Relaxed structures: Pm-3m SrTiO3(100) on P4/nmm PrSF(001)

1 cell of SrTiO3(100) on 1 of PrSF(001), with [001] along [100]; the film is strained by +1.8% and +1.8% in the plane and −0.8% along its normal. The learned potential PET-MAD placed the film on the substrate, for up to three pairs of terminations. DFT then relaxed up to 6 Å on each side of the interface, with the rest of the substrate held and the rest of the film rigid, and the same atoms of each slab alone.

The interface (6 F, 15 O, 6 Pr, 6 S, 5 Sr and 5 Ti atoms), relaxed in r2SCAN+rVV10:
43
Lattice="3.9719 0 0 0 3.9719 0 0 0 51.84" pbc="T T F"
S 1.99 0 6.532
Pr 0.005 1.98 7.462
F 1.989 1.982 9.105
F 0.006 3.968 9.107
Pr 1.987 3.97 10.733
S 0 1.986 11.601
S 1.986 0 13.675
Pr 0 1.986 14.521
F 0 0 16.102
F 1.986 1.986 16.102
Pr 1.986 0 17.684
S 0 1.986 18.53
S 1.986 0 20.603
Pr 0.001 1.986 21.454
F 0.002 0.002 23.036
F 1.987 1.985 23.036
Pr 1.993 3.968 24.651
S 0.007 1.984 25.378
O 3.909 0.034 27.898
O 1.963 2.061 27.898
Ti 3.791 2.178 27.948
Sr 1.848 0.15 29.732
O 3.944 2.025 29.806
O 3.917 0.052 31.739
O 1.946 2.053 31.739
Ti 3.828 2.142 31.747
Sr 1.916 0.082 33.665
O 3.902 2.068 33.665
O 3.902 0.082 35.6
O 1.916 2.068 35.6
Ti 3.902 2.068 35.6
Sr 1.916 0.082 37.536
O 3.902 2.068 37.536
O 3.902 0.082 39.471
O 1.916 2.068 39.471
Ti 3.902 2.068 39.471
Sr 1.924 0.085 41.336
O 3.896 2.066 41.385
O 3.906 0.08 43.336
O 1.914 2.07 43.335
Ti 3.926 2.08 43.384
Sr 1.939 0.093 45.021
O 3.889 2.062 45.259

The strained slab of Pm-3m SrTiO3(100) alone (15 O, 5 Sr and 5 Ti atoms), relaxed in r2SCAN+rVV10:
25
Lattice="3.9719 0 0 0 3.9719 0 0 0 30.72" pbc="T T F"
O 3.948 0.01 6.687
O 1.994 2.029 6.688
Ti 3.824 2.153 6.76
Sr 1.874 0.129 8.468
O 3.947 2.03 8.584
O 3.928 0.048 10.522
O 1.957 2.049 10.522
Ti 3.833 2.141 10.533
Sr 1.923 0.081 12.445
O 3.909 2.067 12.445
O 3.909 0.081 14.38
O 1.923 2.067 14.38
Ti 3.909 2.067 14.38
Sr 1.923 0.081 16.315
O 3.909 2.067 16.315
O 3.909 0.081 18.25
O 1.923 2.067 18.25
Ti 3.909 2.067 18.25
Sr 1.932 0.083 20.115
O 3.904 2.064 20.165
O 3.913 0.079 22.116
O 1.921 2.068 22.114
Ti 3.933 2.078 22.164
Sr 1.946 0.091 23.8
O 3.896 2.06 24.039

The interface (6 F, 15 O, 6 Pr, 6 S, 5 Sr and 5 Ti atoms), relaxed in r2SCAN+rVV10:
43
Lattice="3.9719 0 0 0 3.9719 0 0 0 53.76" pbc="T T F"
S 1.99 0 7.397
Pr 0.005 1.98 8.327
F 1.989 1.982 9.97
F 0.006 3.968 9.971
Pr 1.987 3.97 11.597
S 0 1.986 12.466
S 1.986 0 14.539
Pr 0 1.986 15.385
F 0 0 16.967
F 1.986 1.986 16.967
Pr 1.986 0 18.548
S 0 1.986 19.394
S 1.986 0 21.468
Pr 3.971 1.987 22.317
F 3.971 0.002 23.893
F 1.984 1.987 23.893
Pr 1.984 0.003 25.506
S 3.969 1.988 26.184
O 1.98 0.007 28.63
Sr 0.003 1.99 28.974
Ti 1.992 0.004 30.549
O 3.965 0.007 30.618
O 1.982 1.994 30.618
O 1.979 0.008 32.532
Sr 3.969 1.992 32.592
Ti 1.98 0.008 34.455
O 3.966 0.008 34.455
O 1.98 1.994 34.455
O 1.98 0.008 36.39
Sr 3.966 1.994 36.39
Ti 1.98 0.008 38.325
O 3.966 0.008 38.325
O 1.98 1.994 38.325
O 1.98 0.008 40.261
Sr 3.966 1.994 40.261
O 0.037 0.025 42.184
O 2.011 2.022 42.179
Ti 1.898 3.92 42.167
O 2.02 0.006 44.117
Sr 3.902 2.011 44.229
Ti 1.89 0.093 45.942
O 2.018 1.934 46.029
O 0.064 3.947 46.018

The strained slab of Pm-3m SrTiO3(100) alone (15 O, 5 Sr and 5 Ti atoms), relaxed in r2SCAN+rVV10:
25
Lattice="3.9719 0 0 0 3.9719 0 0 0 30.72" pbc="T T F"
O 1.991 0.009 6.675
Sr 3.93 2.039 6.915
Ti 1.95 0.048 8.555
O 3.962 0.031 8.603
O 1.967 2.008 8.603
O 1.98 0.019 10.544
Sr 3.953 2.021 10.6
Ti 1.976 0.025 12.466
O 3.962 0.025 12.466
O 1.976 2.01 12.466
O 1.976 0.025 14.401
Sr 3.962 2.01 14.401
Ti 1.976 0.025 16.336
O 3.962 0.025 16.336
O 1.976 2.01 16.336
O 1.976 0.025 18.271
Sr 3.962 2.01 18.271
O 0.033 0.041 20.195
O 2.007 2.039 20.19
Ti 1.893 3.937 20.178
O 2.016 0.023 22.128
Sr 3.898 2.028 22.239
Ti 1.886 0.11 23.952
O 2.014 1.95 24.039
O 0.06 3.963 24.028
